Relaxed structures from a DFT study of Te on C's site at the coherent twin boundary on (111) in C (Fd-3m)

They can include metastable forms and reference structures, such as a clean host or a free molecule. Learned potentials proposed many of the starting structures, and made any amorphous part.

A guest at one site (C431Te), relaxed in r2SCAN:
432
Lattice="7.5515 -4.3599 0 0 8.7197 0 0 0 37.0507" pbc="T T T"
C 6.312 -2.19 1.479
C 0.022 -0.009 1.473
C 2.537 -0.011 1.48
C 5.053 -0.011 1.477
C 1.277 2.169 1.48
C 3.795 2.168 1.48
C 6.313 2.17 1.478
C 0.018 4.349 1.479
C 2.536 4.345 1.473
C 5.055 4.35 1.477
C 1.277 6.527 1.477
C 3.795 6.527 1.478
C 5.054 -2.918 1.991
C 1.279 -0.738 1.988
C 3.796 -0.739 1.99
C 6.311 -0.737 1.991
C 0.02 1.443 1.99
C 2.537 1.442 1.995
C 5.055 1.441 1.99
C 1.277 3.621 1.99
C 3.796 3.621 1.988
C 6.319 3.626 1.984
C 0.02 5.801 1.991
C 2.536 5.794 1.984
C 5.056 -2.919 3.531
C 3.798 -0.744 3.528
C 6.311 -0.738 3.53
C 0.021 1.443 3.529
C 2.538 1.441 3.537
C 5.06 1.443 3.528
C 1.278 3.62 3.529
C 3.802 3.622 3.523
C 6.326 3.628 3.514
C 0.022 5.8 3.531
C 2.538 5.787 3.514
C 1.282 7.976 3.523
C 6.318 -3.641 4.042
C 5.055 -1.467 4.046
C 1.277 0.713 4.044
C 3.799 0.713 4.046
C 6.315 0.715 4.046
C 0.016 2.897 4.041
C 2.538 2.897 4.044
C 5.079 2.907 4.016
C 1.278 5.068 4.042
C 3.799 5.068 4.038
C 2.539 7.227 4.016
C 0.027 7.256 4.038
C 5.095 2.917 5.532
C 2.538 7.208 5.532
C 6.318 -3.635 5.587
C 5.054 -1.469 5.59
C 1.271 0.701 5.586
C 3.805 0.71 5.585
C 6.316 0.717 5.59
C 0.012 2.899 5.577
C 2.545 2.909 5.586
C 1.273 5.065 5.587
C 3.803 5.069 5.581
C 0.028 7.251 5.581
C 2.518 -0.093 6.039
C 3.857 2.226 6.039
C 6.311 -2.187 6.109
C 5.055 -0.012 6.105
C 1.264 2.177 6.095
C 6.337 2.177 6.091
C 0.015 4.347 6.109
C 2.536 4.351 6.108
C 5.072 4.365 6.095
C 1.273 6.504 6.095
C 3.8 6.503 6.091
C 0.017 8.708 6.108
C 2.469 -0.373 7.486
C 4.075 2.408 7.485
C 5.042 -0.004 7.647
C 1.139 2.249 7.62
C 6.374 2.19 7.646
C 3.807 6.464 7.646
C 6.287 -2.176 7.669
C 7.545 0.003 7.669
C 2.532 4.354 7.662
C 5.09 4.404 7.665
C 1.248 6.469 7.665
C 0.012 8.709 7.662
C 3.784 -0.836 8.147
C 5.133 1.501 8.147
C 5.062 -2.907 8.183
C 7.531 -2.897 8.192
C 6.295 -0.728 8.185
C 1.24 3.646 8.193
C 6.322 3.64 8.185
C 3.848 3.708 8.161
C 0.014 5.789 8.183
C 2.526 5.785 8.185
C 1.23 7.893 8.161
Te 2.756 1.315 8.332
C 3.749 -0.707 9.748
C 5.003 1.467 9.748
C 5.021 -2.896 9.77
C 7.528 -2.893 9.794
C 6.276 -0.717 9.763
C 7.536 1.459 9.77
C 1.235 3.647 9.794
C 3.77 3.648 9.784
C 6.286 3.641 9.769
C 2.506 5.815 9.769
C 1.242 7.991 9.785
C 2.413 1.513 10.208
C 6.268 -2.168 10.296
C 5.011 0.013 10.264
C 7.528 0.015 10.296
C 6.278 2.197 10.293
C 2.501 4.372 10.294
C 5.025 4.371 10.295
C 7.533 4.367 10.294
C 1.244 6.542 10.295
C 3.754 6.544 10.293
C 2.476 -0.004 10.403
C 1.177 2.227 10.422
C 3.759 2.217 10.403
C 5.009 0.015 11.831
C 6.274 2.196 11.844
C 2.496 4.374 11.85
C 5.018 4.374 11.848
C 7.529 4.371 11.85
C 1.238 6.546 11.848
C 3.752 6.548 11.844
C 6.264 -2.163 11.85
C 2.487 -0.016 11.908
C 7.522 0.016 11.85
C 1.183 2.223 11.928
C 3.775 2.214 11.908
C 6.27 -3.618 12.361
C 5.007 -1.439 12.355
C 7.501 -1.425 12.406
C 1.22 0.739 12.397
C 3.758 0.737 12.382
C 6.267 0.743 12.355
C 2.487 2.933 12.397
C 5.026 2.93 12.388
C 7.531 2.917 12.361
C 1.234 5.098 12.361
C 3.756 5.099 12.361
C 2.493 7.261 12.388
C 6.271 -3.619 13.907
C 5.009 -1.439 13.904
C 7.512 -1.43 13.93
C 1.228 0.738 13.923
C 3.757 0.737 13.914
C 6.268 0.741 13.904
C 2.492 2.927 13.923
C 5.022 2.925 13.918
C 7.531 2.918 13.906
C 1.235 5.098 13.907
C 3.755 5.098 13.906
C 2.494 7.267 13.918
C 5.012 -2.893 14.417
C 7.523 -2.891 14.431
C 3.753 -0.717 14.424
C 6.262 -0.709 14.43
C 2.494 1.466 14.425
C 5.015 1.468 14.424
C 7.529 1.466 14.417
C 1.231 3.65 14.431
C 3.757 3.649 14.427
C 6.275 3.648 14.426
C 2.495 5.82 14.426
C 1.235 8.002 14.427
C 5.014 -2.895 15.959
C 7.528 -2.894 15.965
C 3.756 -0.717 15.962
C 6.267 -0.712 15.965
C 2.497 1.465 15.962
C 5.015 1.465 15.962
C 7.531 1.464 15.959
C 1.236 3.647 15.965
C 3.757 3.646 15.963
C 6.276 3.646 15.962
C 2.497 5.821 15.962
C 1.238 8.002 15.963
C 7.532 -4.349 16.476
C 6.271 -2.168 16.475
C 2.498 0.01 16.473
C 5.013 0.012 16.476
C 7.53 0.012 16.475
C 1.238 2.192 16.474
C 3.757 2.191 16.473
C 6.274 2.191 16.473
C 2.498 4.37 16.476
C 5.016 4.372 16.473
C 1.239 6.549 16.473
C 3.756 6.55 16.473
C 7.535 -4.35 18.012
C 3.759 -2.171 18.011
C 6.275 -2.17 18.011
C 2.5 0.009 18.011
C 5.016 0.01 18.012
C 7.533 0.01 18.011
C 1.241 2.19 18.011
C 3.759 2.19 18.011
C 6.276 2.19 18.011
C 2.5 4.369 18.012
C 5.018 4.37 18.011
C 1.241 6.548 18.011
C 6.277 -3.624 18.523
C 2.501 -1.445 18.522
C 5.017 -1.444 18.524
C 7.535 -1.444 18.523
C 1.243 0.736 18.523
C 3.759 0.736 18.523
C 6.276 0.736 18.524
C 2.501 2.916 18.523
C 5.018 2.916 18.522
C 7.536 2.915 18.523
C 1.242 5.095 18.523
C 3.76 5.095 18.523
C 6.279 -3.626 20.06
C 2.504 -1.446 20.06
C 5.02 -1.446 20.06
C 7.538 -1.446 20.06
C 1.245 0.734 20.06
C 3.762 0.734 20.06
C 6.279 0.734 20.06
C 2.504 2.914 20.06
C 5.021 2.914 20.06
C 7.538 2.914 20.06
C 1.245 5.094 20.06
C 3.762 5.094 20.06
C 5.022 -2.899 20.572
C 7.539 -2.899 20.572
C 1.246 -0.72 20.572
C 3.763 -0.72 20.572
C 6.28 -0.719 20.572
C 2.504 1.46 20.572
C 5.022 1.461 20.572
C 7.539 1.46 20.572
C 1.246 3.64 20.572
C 3.763 3.64 20.572
C 6.28 3.64 20.572
C 2.505 5.82 20.572
C 5.024 -2.901 22.109
C 7.542 -2.901 22.109
C 1.249 -0.721 22.109
C 3.766 -0.721 22.109
C 6.283 -0.721 22.109
C 2.507 1.459 22.109
C 5.024 1.459 22.109
C 7.542 1.459 22.109
C 1.249 3.639 22.109
C 3.766 3.639 22.109
C 6.283 3.639 22.109
C 2.507 5.819 22.109
C 7.542 -4.355 22.621
C 3.767 -2.175 22.621
C 6.284 -2.175 22.621
C 2.508 0.005 22.621
C 5.025 0.005 22.621
C 7.542 0.005 22.621
C 1.249 2.185 22.621
C 3.767 2.185 22.621
C 6.284 2.185 22.621
C 2.508 4.365 22.621
C 5.025 4.365 22.621
C 1.249 6.545 22.621
C 7.545 -4.356 24.157
C 3.769 -2.177 24.157
C 6.287 -2.176 24.157
C 2.511 0.003 24.157
C 5.028 0.003 24.157
C 7.545 0.003 24.157
C 1.252 2.183 24.157
C 3.769 2.183 24.157
C 6.287 2.183 24.157
C 2.511 4.363 24.157
C 5.028 4.363 24.157
C 1.252 6.543 24.157
C 6.287 -3.63 24.67
C 2.512 -1.45 24.67
C 5.029 -1.45 24.67
C 7.546 -1.45 24.67
C 1.253 0.73 24.67
C 3.77 0.73 24.67
C 6.287 0.73 24.67
C 2.512 2.91 24.67
C 5.029 2.91 24.67
C 7.546 2.91 24.67
C 1.253 5.089 24.67
C 3.77 5.089 24.67
C 6.29 -3.632 26.205
C 2.514 -1.452 26.205
C 5.032 -1.452 26.205
C 7.549 -1.452 26.205
C 1.256 0.728 26.205
C 3.773 0.728 26.205
C 6.29 0.728 26.205
C 2.514 2.908 26.205
C 5.032 2.908 26.205
C 7.549 2.908 26.205
C 1.256 5.088 26.205
C 3.773 5.088 26.205
C 5.032 -2.906 26.721
C 7.55 -2.906 26.721
C 1.257 -0.726 26.721
C 3.774 -0.726 26.721
C 6.291 -0.726 26.721
C 2.515 1.454 26.721
C 5.032 1.454 26.721
C 7.55 1.454 26.721
C 1.257 3.634 26.721
C 3.774 3.634 26.721
C 6.291 3.634 26.721
C 2.515 5.814 26.721
C 5.036 -2.908 28.282
C 1.26 -0.728 28.282
C 3.777 -0.728 28.282
C 6.294 -0.728 28.282
C 0.001 1.452 28.282
C 2.518 1.452 28.282
C 5.036 1.452 28.282
C 1.26 3.632 28.282
C 3.777 3.632 28.282
C 6.294 3.632 28.282
C 0.001 5.812 28.282
C 2.518 5.812 28.282
C 6.295 -3.635 28.797
C 2.519 -1.455 28.797
C 5.036 -1.455 28.797
C 1.261 0.725 28.797
C 3.778 0.725 28.797
C 6.295 0.725 28.797
C 0.002 2.905 28.797
C 2.519 2.905 28.797
C 5.036 2.905 28.797
C 1.261 5.085 28.797
C 3.778 5.085 28.797
C 0.002 7.265 28.797
C 6.298 -3.636 30.333
C 2.522 -1.456 30.333
C 5.039 -1.456 30.333
C 1.264 0.724 30.333
C 3.781 0.724 30.333
C 6.298 0.724 30.333
C 0.005 2.903 30.333
C 2.522 2.903 30.333
C 5.039 2.904 30.333
C 1.264 5.083 30.333
C 3.781 5.083 30.333
C 0.005 7.263 30.333
C 3.782 -2.183 30.845
C 6.299 -2.183 30.845
C 0.006 -0.004 30.845
C 2.523 -0.004 30.845
C 5.04 -0.004 30.845
C 1.264 2.176 30.845
C 3.782 2.176 30.845
C 6.299 2.176 30.845
C 0.006 4.356 30.845
C 2.523 4.356 30.845
C 5.04 4.356 30.845
C 1.264 6.536 30.845
C 3.784 -2.185 32.382
C 6.301 -2.185 32.382
C 0.009 -0.005 32.382
C 2.526 -0.005 32.382
C 5.043 -0.005 32.382
C 1.267 2.175 32.382
C 3.784 2.175 32.382
C 6.301 2.175 32.382
C 0.009 4.355 32.382
C 2.526 4.355 32.382
C 5.043 4.355 32.382
C 1.267 6.535 32.382
C 5.044 -2.912 32.894
C 1.268 -0.732 32.894
C 3.785 -0.732 32.894
C 6.302 -0.732 32.894
C 0.009 1.448 32.894
C 2.527 1.448 32.893
C 5.044 1.448 32.894
C 1.268 3.627 32.894
C 3.785 3.628 32.894
C 6.302 3.628 32.894
C 0.009 5.807 32.894
C 2.527 5.808 32.894
C 5.046 -2.914 34.43
C 1.271 -0.734 34.43
C 3.788 -0.734 34.431
C 6.305 -0.734 34.431
C 0.012 1.446 34.43
C 2.53 1.446 34.43
C 5.046 1.446 34.431
C 1.271 3.626 34.43
C 3.788 3.626 34.43
C 6.305 3.626 34.431
C 0.012 5.806 34.43
C 2.529 5.806 34.431
C 6.306 -3.641 34.942
C 2.53 -1.461 34.943
C 5.047 -1.461 34.943
C 1.272 0.719 34.942
C 3.789 0.719 34.942
C 6.306 0.719 34.943
C 0.013 2.899 34.943
C 2.53 2.898 34.942
C 5.047 2.899 34.943
C 1.271 5.079 34.942
C 3.789 5.079 34.942
C 0.013 7.259 34.942
C 6.309 -3.642 36.479
C 2.533 -1.463 36.48
C 5.05 -1.463 36.48
C 1.275 0.718 36.479
C 3.792 0.717 36.48
C 6.309 0.717 36.48
C 0.016 2.897 36.48
C 2.533 2.896 36.479
C 5.05 2.897 36.48
C 1.274 5.077 36.479
C 3.791 5.077 36.479
C 0.016 7.257 36.479
C 3.792 -2.19 36.991
C 6.309 -2.189 36.992
C 0.018 -0.008 36.989
C 2.534 -0.009 36.992
C 5.051 -0.01 36.991
C 1.275 2.17 36.992
C 3.792 2.17 36.992
C 6.31 2.17 36.991
C 2.533 4.348 36.989
C 0.016 4.35 36.992
C 5.051 4.351 36.991
C 1.275 6.53 36.991

A guest at one site (C431Te), relaxed in r2SCAN:
432
Lattice="7.5515 -4.3599 0 0 8.7197 0 0 0 37.0507" pbc="T T T"
C 3.774 -2.158 1.478
C 6.29 -2.157 1.476
C 0.002 0.024 1.473
C 2.516 0.022 1.479
C 5.03 0.024 1.473
C 7.549 0.023 1.477
C 1.258 2.203 1.479
C 3.774 2.203 1.479
C 6.293 2.203 1.476
C 2.516 4.382 1.477
C 5.035 4.383 1.477
C 1.258 6.561 1.478
C 5.033 -2.883 1.991
C 7.551 -2.883 1.987
C 1.259 -0.704 1.99
C 3.773 -0.704 1.99
C 6.284 -0.7 1.983
C 2.516 1.476 1.994
C 5.033 1.477 1.987
C 7.551 1.477 1.991
C 1.257 3.658 1.99
C 3.775 3.658 1.99
C 6.299 3.66 1.983
C 2.516 5.834 1.991
C 5.033 -2.881 3.53
C 7.547 -2.878 3.523
C 1.259 -0.703 3.529
C 3.773 -0.703 3.529
C 6.279 -0.695 3.514
C 2.516 1.477 3.536
C 5.036 1.482 3.523
C 7.551 1.479 3.53
C 1.253 3.661 3.527
C 3.779 3.661 3.527
C 6.304 3.665 3.514
C 2.516 5.835 3.529
C 6.296 -3.604 4.038
C 2.516 -1.435 4.04
C 5.027 -1.427 4.041
C 7.528 -1.415 4.016
C 1.255 0.75 4.044
C 3.777 0.75 4.044
C 6.287 0.756 4.038
C 2.516 2.933 4.045
C 5.056 2.945 4.016
C 1.256 5.112 4.046
C 3.775 5.112 4.046
C 0.005 7.293 4.041
C 7.511 -1.406 5.531
C 5.072 2.954 5.531
C 6.293 -3.601 5.58
C 2.516 -1.439 5.577
C 5.022 -1.43 5.587
C 1.241 0.75 5.585
C 3.79 0.75 5.585
C 6.29 0.759 5.58
C 2.516 2.94 5.584
C 1.254 5.112 5.589
C 3.778 5.112 5.589
C 0.01 7.29 5.587
C 1.177 2.228 6.038
C 3.855 2.228 6.038
C 7.548 -4.339 6.107
C 3.771 -2.16 6.109
C 6.268 -2.149 6.094
C 2.516 0.006 6.094
C 5.035 0.021 6.107
C 7.531 0.04 6.091
C 6.315 2.211 6.094
C 2.516 4.384 6.105
C 5.053 4.4 6.091
C 1.261 6.559 6.109
C 0.911 2.325 7.485
C 4.121 2.326 7.485
C 2.516 -0.137 7.62
C 7.501 0.065 7.645
C 2.516 4.369 7.646
C 5.083 4.425 7.645
C 7.547 -4.344 7.661
C 6.226 -2.153 7.665
C 5.036 0.016 7.661
C 6.358 2.206 7.665
C 1.258 6.534 7.668
C 3.774 6.533 7.668
C 1.167 3.695 8.147
C 3.865 3.695 8.147
C 5.019 -2.882 8.182
C 7.45 -2.881 8.16
C 3.776 -0.749 8.192
C 6.272 -0.705 8.184
C 5.134 1.479 8.16
C 6.312 3.655 8.184
C 0.013 5.838 8.182
C 2.516 5.816 8.184
C 1.256 7.971 8.192
Te 2.516 1.729 8.332
C 1.261 3.6 9.747
C 3.771 3.6 9.747
C 7.54 -2.919 9.784
C 3.774 -0.754 9.793
C 6.288 -0.737 9.768
C 5.043 1.441 9.784
C 6.295 3.623 9.768
C 0.001 5.797 9.77
C 2.516 5.794 9.762
C 5.031 5.797 9.77
C 1.258 7.966 9.793
C 2.516 1.334 10.208
C 6.286 -2.193 10.294
C 5.036 -0.019 10.293
C 7.543 -0.021 10.293
C 6.297 2.166 10.294
C 2.516 4.333 10.263
C 5.041 4.339 10.293
C 7.548 4.34 10.293
C 1.256 6.513 10.296
C 3.776 6.513 10.296
C 2.516 -0.094 10.421
C 1.233 2.147 10.403
C 3.799 2.147 10.403
C 6.287 -2.201 11.847
C 5.035 -0.025 11.849
C 7.546 -0.024 11.843
C 6.296 2.159 11.847
C 2.516 4.331 11.831
C 5.037 4.336 11.843
C 7.549 4.335 11.849
C 1.258 6.507 11.85
C 3.774 6.507 11.85
C 2.516 -0.086 11.927
C 1.228 2.163 11.907
C 3.803 2.163 11.907
C 5.031 -1.48 12.36
C 7.534 -1.471 12.387
C 1.249 0.688 12.397
C 3.782 0.688 12.397
C 6.293 0.704 12.36
C 2.516 2.886 12.381
C 5.049 2.889 12.387
C 1.256 5.056 12.354
C 3.776 5.056 12.354
C 6.29 5.064 12.36
C 0.001 7.24 12.36
C 2.516 7.209 12.406
C 5.032 -1.479 13.906
C 7.54 -1.473 13.918
C 1.252 0.695 13.922
C 3.78 0.695 13.922
C 6.292 0.703 13.906
C 2.516 2.885 13.914
C 5.043 2.887 13.918
C 1.257 5.058 13.903
C 3.774 5.058 13.903
C 6.292 5.063 13.906
C 0 7.241 13.906
C 2.516 7.221 13.929
C 7.546 -2.931 14.426
C 3.775 -0.759 14.43
C 6.287 -0.749 14.425
C 2.516 1.427 14.425
C 5.037 1.429 14.426
C 1.254 3.61 14.423
C 3.777 3.61 14.423
C 6.296 3.611 14.425
C -0.001 5.788 14.417
C 2.516 5.778 14.429
C 5.032 5.788 14.417
C 1.257 7.961 14.43
C 7.548 -2.929 15.962
C 3.775 -0.753 15.964
C 6.289 -0.748 15.962
C 2.516 1.43 15.961
C 5.035 1.431 15.962
C 7.551 1.43 15.958
C 1.256 3.611 15.961
C 3.776 3.611 15.961
C 6.295 3.612 15.962
C 2.516 5.784 15.964
C 5.033 5.79 15.958
C 1.257 7.967 15.964
C 6.29 -2.201 16.473
C 2.516 -0.023 16.474
C 5.033 -0.022 16.476
C 7.549 -0.021 16.472
C 1.256 2.158 16.473
C 3.775 2.158 16.473
C 6.293 2.159 16.473
C 2.516 4.336 16.476
C 5.034 4.338 16.472
C 7.55 4.338 16.476
C 1.257 6.515 16.474
C 3.774 6.515 16.474
C 6.291 -2.199 18.01
C 2.516 -0.019 18.01
C 5.033 -0.019 18.011
C 7.55 -0.019 18.01
C 1.257 2.161 18.01
C 3.775 2.161 18.01
C 6.292 2.161 18.01
C 2.516 4.339 18.012
C 5.033 4.341 18.01
C 7.55 4.341 18.011
C 1.257 6.519 18.011
C 3.775 6.519 18.011
C 5.033 -1.472 18.523
C 7.55 -1.471 18.522
C 1.257 0.708 18.523
C 3.774 0.708 18.523
C 6.292 0.709 18.523
C 2.516 2.888 18.523
C 5.033 2.888 18.522
C 7.55 2.888 18.523
C 1.257 5.068 18.523
C 3.775 5.068 18.523
C 6.292 5.069 18.523
C 2.516 7.248 18.522
C 5.033 -1.468 20.06
C 7.55 -1.468 20.059
C 1.257 0.712 20.059
C 3.774 0.712 20.059
C 6.292 0.712 20.059
C 2.516 2.891 20.06
C 5.033 2.891 20.059
C 7.55 2.891 20.06
C 1.257 5.071 20.06
C 3.775 5.071 20.06
C 6.292 5.072 20.059
C 2.516 7.251 20.059
C 7.55 -2.921 20.571
C 3.774 -0.741 20.571
C 6.292 -0.741 20.571
C 2.516 1.439 20.572
C 5.033 1.439 20.571
C 7.55 1.439 20.572
C 1.257 3.619 20.571
C 3.775 3.619 20.571
C 6.292 3.619 20.571
C 2.516 5.799 20.571
C 5.033 5.799 20.572
C 1.257 7.979 20.571
C 7.55 -2.918 22.108
C 3.774 -0.738 22.108
C 6.292 -0.738 22.108
C 2.516 1.442 22.108
C 5.033 1.442 22.108
C 7.55 1.442 22.108
C 1.257 3.622 22.108
C 3.775 3.622 22.108
C 6.292 3.622 22.108
C 2.516 5.802 22.108
C 5.033 5.802 22.108
C 1.257 7.982 22.108
C 6.292 -2.19 22.62
C 2.516 -0.01 22.62
C 5.033 -0.01 22.62
C 7.55 -0.01 22.62
C 1.257 2.17 22.62
C 3.774 2.17 22.62
C 6.292 2.17 22.62
C 2.516 4.35 22.62
C 5.033 4.35 22.62
C 7.55 4.35 22.62
C 1.257 6.53 22.62
C 3.774 6.53 22.62
C 6.292 -2.187 24.157
C 2.516 -0.007 24.157
C 5.033 -0.007 24.157
C 7.55 -0.007 24.157
C 1.257 2.173 24.157
C 3.774 2.173 24.157
C 6.292 2.173 24.157
C 2.516 4.353 24.157
C 5.033 4.353 24.157
C 7.55 4.353 24.157
C 1.257 6.533 24.157
C 3.774 6.533 24.157
C 5.033 -1.459 24.669
C 7.55 -1.459 24.669
C 1.257 0.721 24.669
C 3.774 0.721 24.669
C 6.292 0.721 24.669
C 2.516 2.901 24.669
C 5.033 2.901 24.669
C 7.55 2.901 24.669
C 1.257 5.081 24.669
C 3.774 5.081 24.669
C 6.292 5.081 24.669
C 2.516 7.26 24.669
C 5.033 -1.456 26.205
C 7.55 -1.456 26.205
C 1.257 0.724 26.205
C 3.774 0.724 26.205
C 6.292 0.724 26.205
C 2.516 2.904 26.205
C 5.033 2.904 26.205
C 7.55 2.904 26.205
C 1.257 5.084 26.205
C 3.774 5.084 26.205
C 6.292 5.084 26.205
C 2.516 7.264 26.205
C 7.55 -2.908 26.72
C 3.774 -0.728 26.72
C 6.292 -0.728 26.72
C 2.516 1.452 26.72
C 5.033 1.452 26.72
C 7.55 1.452 26.72
C 1.257 3.631 26.72
C 3.774 3.631 26.72
C 6.292 3.631 26.72
C 2.516 5.811 26.72
C 5.033 5.811 26.72
C 1.257 7.991 26.72
C 5.033 -2.905 28.281
C 7.55 -2.905 28.281
C 1.257 -0.725 28.281
C 3.774 -0.725 28.281
C 6.292 -0.725 28.281
C 2.516 1.455 28.281
C 5.033 1.455 28.281
C 7.55 1.455 28.281
C 1.257 3.635 28.281
C 3.774 3.635 28.281
C 6.292 3.635 28.281
C 2.516 5.815 28.281
C 6.292 -3.63 28.797
C 2.516 -1.45 28.797
C 5.033 -1.45 28.797
C 7.55 -1.45 28.797
C 1.257 0.73 28.797
C 3.774 0.73 28.797
C 6.292 0.73 28.797
C 2.516 2.909 28.797
C 5.033 2.909 28.797
C 7.55 2.909 28.797
C 1.257 5.089 28.797
C 3.774 5.089 28.797
C 6.292 -3.627 30.332
C 2.516 -1.447 30.332
C 5.033 -1.447 30.332
C 7.55 -1.447 30.332
C 1.257 0.733 30.332
C 3.774 0.733 30.332
C 6.292 0.733 30.332
C 2.516 2.913 30.332
C 5.033 2.913 30.332
C 7.55 2.913 30.332
C 1.257 5.093 30.332
C 3.774 5.093 30.332
C 7.55 -4.353 30.844
C 3.774 -2.173 30.844
C 6.292 -2.173 30.844
C 2.516 0.007 30.844
C 5.033 0.007 30.844
C 7.55 0.007 30.844
C 1.257 2.187 30.844
C 3.774 2.187 30.844
C 6.292 2.187 30.844
C 2.516 4.367 30.844
C 5.033 4.367 30.844
C 1.257 6.547 30.844
C 7.55 -4.35 32.381
C 3.774 -2.17 32.381
C 6.292 -2.17 32.381
C 2.516 0.01 32.381
C 5.033 0.01 32.381
C 7.55 0.01 32.381
C 1.257 2.19 32.381
C 3.774 2.19 32.381
C 6.292 2.19 32.381
C 2.516 4.37 32.381
C 5.033 4.37 32.381
C 1.257 6.55 32.381
C 5.033 -2.895 32.893
C 7.55 -2.895 32.893
C 1.257 -0.715 32.893
C 3.774 -0.715 32.893
C 6.292 -0.715 32.893
C 2.516 1.465 32.893
C 5.033 1.465 32.893
C 7.55 1.465 32.893
C 1.257 3.644 32.893
C 3.774 3.644 32.893
C 6.292 3.644 32.893
C 2.516 5.824 32.893
C 5.033 -2.892 34.43
C 7.55 -2.892 34.43
C 1.257 -0.712 34.43
C 3.774 -0.712 34.43
C 6.292 -0.712 34.43
C 2.516 1.468 34.429
C 5.033 1.468 34.43
C 7.55 1.468 34.43
C 1.257 3.648 34.43
C 3.774 3.648 34.43
C 6.292 3.648 34.43
C 2.516 5.828 34.43
C 6.292 -3.618 34.942
C 2.516 -1.438 34.942
C 5.033 -1.438 34.942
C 7.55 -1.438 34.942
C 1.258 0.742 34.941
C 3.774 0.742 34.941
C 6.292 0.742 34.942
C 2.516 2.922 34.942
C 5.033 2.922 34.942
C 7.551 2.922 34.942
C 1.257 5.102 34.942
C 3.774 5.102 34.942
C 6.292 -3.615 36.478
C 2.516 -1.435 36.48
C 5.032 -1.435 36.478
C 7.55 -1.435 36.479
C 1.258 0.746 36.478
C 3.774 0.746 36.478
C 6.291 0.745 36.478
C 2.516 2.925 36.479
C 5.033 2.925 36.479
C 1.257 5.105 36.479
C 3.774 5.105 36.479
C -0.001 7.285 36.478
C 3.774 -2.161 36.991
C 6.291 -2.161 36.99
C 0.001 0.02 36.989
C 2.516 0.02 36.991
C 5.031 0.02 36.989
C 7.55 0.02 36.991
C 1.258 2.2 36.992
C 3.774 2.2 36.992
C 6.292 2.199 36.99
C 2.516 4.379 36.991
C 5.033 4.38 36.991
C 1.258 6.559 36.991
